Relaxed surfaces of VO2 (Pnma)

Miller indices refer to the conventional cell with roughly a = 9.4 Å, b = 2.9 Å, c = 4.9 Å. A slab's termination, or an adsorbate's site, needn't be the most stable one. Unless it was free, the lattice is the bulk crystal's, which may come from another functional.

A (101) slab (48 O and 24 V atoms, net moment 24 μB), relaxed in r2SCAN:
72
Lattice="5.6707 0 0 0 10.4596 0 0 0 26.1013" pbc="T T F"
O 3.515 9.16 7.049
O 0.689 9.118 7.246
O 0.7 2.142 7.843
O 3.546 2.143 7.834
O 4.98 6.908 7.895
O 2.099 6.882 7.958
V 4.767 8.825 8.023
O 0.708 4.549 8.282
O 3.537 4.565 8.277
V 2.132 3.257 8.395
V 4.951 3.278 8.394
V 1.904 8.744 8.497
O 4.933 0.016 9.033
V 0.691 6.276 9.03
O 2.142 0.022 9.128
V 3.57 6.331 9.093
O 3.572 8.224 9.405
V 0.669 1.133 9.634
V 3.576 1.137 9.642
O 0.767 8.199 9.623
O 2.125 2.525 9.956
O 4.964 2.567 9.975
O 2.157 5.887 10.342
O 4.981 5.904 10.339
O 0.703 0.728 11.426
O 3.561 0.736 11.434
O 0.722 4.162 12.021
O 3.544 4.16 12.027
V 2.12 5.367 12.104
V 4.968 5.402 12.158
O 2.131 8.949 12.26
O 4.971 8.947 12.263
V 2.131 0.486 12.745
O 0.723 6.612 12.677
O 3.545 6.613 12.672
V 4.971 0.479 12.776
V 0.716 8.328 13.326
V 3.547 8.335 13.295
O 2.124 2.202 13.394
O 4.973 2.201 13.399
O 0.717 10.325 13.811
O 3.547 10.327 13.808
V 3.55 3.412 13.913
V 0.727 3.447 13.967
O 2.125 4.652 14.05
O 4.974 4.654 14.044
O 2.144 8.086 14.645
O 4.957 8.078 14.637
O 0.691 2.927 15.729
O 3.537 2.91 15.732
O 3.554 6.247 16.096
O 0.722 6.289 16.115
O 2.08 0.615 16.448
V 2.178 7.681 16.437
V 4.942 7.677 16.429
O 4.945 0.59 16.666
O 0.705 8.792 16.943
V 2.157 2.538 17.041
V 4.948 2.483 16.978
O 3.585 8.798 17.038
V 0.943 0.07 17.574
V 3.567 5.536 17.677
V 0.715 5.557 17.676
O 4.981 4.249 17.793
O 2.139 4.265 17.789
V 3.751 10.449 18.048
O 0.748 1.932 18.113
O 3.538 1.906 18.176
O 2.147 6.672 18.228
O 4.971 6.671 18.237
O 2.158 10.156 18.825
O 5.003 10.113 19.022

A (001) slab (24 O and 12 V atoms, net moment 12 μB), relaxed in r2SCAN:
36
Lattice="2.8354 0 0 0 9.291 0 0 0 28.6172" pbc="T T F"
O 2.127 4.446 7.39
O 0.709 6.872 7.728
V 0.709 3.662 8.402
V 2.127 6.158 8.489
O 2.127 2.475 8.877
O 0.709 4.985 9.488
O 0.709 0.211 9.606
O 2.127 7.164 10.073
V 2.127 1.136 10.284
V 0.709 7.899 11.158
O 0.709 2.131 11.259
O 2.127 9.04 11.689
O 2.127 4.391 12.109
O 0.709 6.755 12.529
V 0.709 3.285 12.663
V 2.127 5.817 13.563
O 2.127 2.419 13.682
O 0.709 4.781 14.158
O 0.709 0.136 14.46
O 2.127 7.065 14.935
V 2.127 1.171 15.054
V 0.709 7.931 15.954
O 0.709 2.109 16.088
O 2.127 9.037 16.508
O 2.127 4.394 16.929
O 0.709 6.777 17.358
V 0.709 3.254 17.46
V 2.127 5.781 18.333
O 2.127 2.519 18.544
O 0.709 4.857 19.011
O 0.709 0.339 19.129
O 2.127 7.121 19.74
V 2.127 1.512 20.129
V 0.709 8.307 20.215
O 0.709 2.227 20.889
O 2.127 9.092 21.228

A (102) slab (40 O and 20 V atoms, net moment 20 μB), relaxed in r2SCAN with the first 24 atoms held:
60
Lattice="2.8354 0 0 0 19.193 0 0 0 27.1654" pbc="T T F"
O 2.127 2.461 11.69
V 0.709 6.159 11.696
V 2.127 8.849 11.926
O 0.709 12.547 11.931
V 2.127 13.724 12.221
O 0.709 7.96 12.75
O 2.127 5.556 12.908
O 0.709 0.457 13.039
O 2.127 10.367 12.958
O 0.709 14.839 12.989
O 2.127 17.246 13.198
V 0.709 11.482 13.726
O 2.127 12.659 14.016
V 0.709 16.357 14.022
O 0.709 3.552 14.257
V 2.127 19.047 14.251
V 2.127 4.729 14.547
O 0.709 18.158 15.075
O 2.127 15.754 15.234
O 2.127 1.372 15.284
O 0.709 5.844 15.315
O 0.709 10.655 15.365
O 2.127 8.251 15.523
V 0.709 2.487 16.052
O 0.709 11.412 7.426
V 2.127 12.424 8.21
O 0.709 13.691 8.343
O 0.709 18.497 8.347
O 2.127 9.148 8.371
O 2.127 16.072 8.455
V 0.709 10.015 8.951
V 2.127 17.9 9.237
O 0.709 2.437 9.512
V 0.709 15.331 9.468
O 2.127 11.411 9.596
V 2.127 3.413 10.251
O 0.709 16.977 10.312
O 0.709 4.705 10.508
O 2.127 0.116 10.55
O 2.127 14.564 10.59
O 0.709 9.391 10.701
O 2.127 7.05 10.866
V 0.709 1.086 11.327
O 2.127 3.651 16.374
O 0.709 13.694 16.365
V 0.709 7.241 16.53
V 2.127 9.845 16.465
V 2.127 15.02 16.903
O 2.127 6.684 17.45
O 0.709 9.07 17.42
O 0.709 1.619 17.73
O 2.127 11.411 17.655
O 0.709 15.945 17.736
V 0.709 12.683 17.777
O 2.127 18.215 17.778
V 2.127 0.574 18.503
O 2.127 13.693 18.528
V 0.709 17.334 19.042
O 0.709 0.065 19.673
O 2.127 16.813 19.942

A (201) slab (32 O and 16 V atoms, net moment 16 μB), relaxed in r2SCAN:
48
Lattice="2.8354 0 0 0 13.366 0 0 0 27.0326" pbc="T T F"
O 1.951 11.433 6.374
O 0.642 9.191 7.363
V 0.667 11.037 7.425
O 0.64 6.731 7.597
V 2.059 7.948 7.853
O 0.585 2.95 8.157
O 2.084 11.238 8.791
V 1.801 3.046 9.298
O 2.062 4.923 9.376
V 0.634 6.171 9.582
O 2.06 7.634 9.55
O 2.099 1.177 9.675
O 0.729 2.985 10.679
V 2.099 11.192 10.657
O 0.647 9.963 10.833
O 0.659 12.511 10.87
V 0.685 0.992 10.968
O 0.654 6.269 11.424
O 2.107 1.133 12.27
O 2.066 8.36 12.695
O 2.068 10.91 12.678
V 2.051 6.521 12.753
V 0.629 9.697 12.86
O 2.079 4.475 13.054
O 0.653 6.337 13.95
V 2.08 1.112 14.14
O 0.665 2.449 14.307
V 0.673 4.287 14.252
O 0.669 13.264 14.323
O 0.637 9.677 14.73
O 2.083 4.541 15.579
V 2.069 9.818 16.032
O 2.091 11.665 16.13
O 2.086 0.847 16.166
O 2.019 7.826 16.323
V 0.688 12.984 16.343
O 0.653 9.635 17.326
V 2.106 4.642 17.421
O 0.678 3.178 17.453
O 0.678 5.889 17.625
V 0.946 7.767 17.703
O 0.688 12.942 18.209
O 2.161 7.862 18.845
V 0.679 2.864 19.149
O 2.098 4.081 19.406
O 2.095 1.621 19.64
V 2.111 13.141 19.576
O 0.56 12.742 20.626
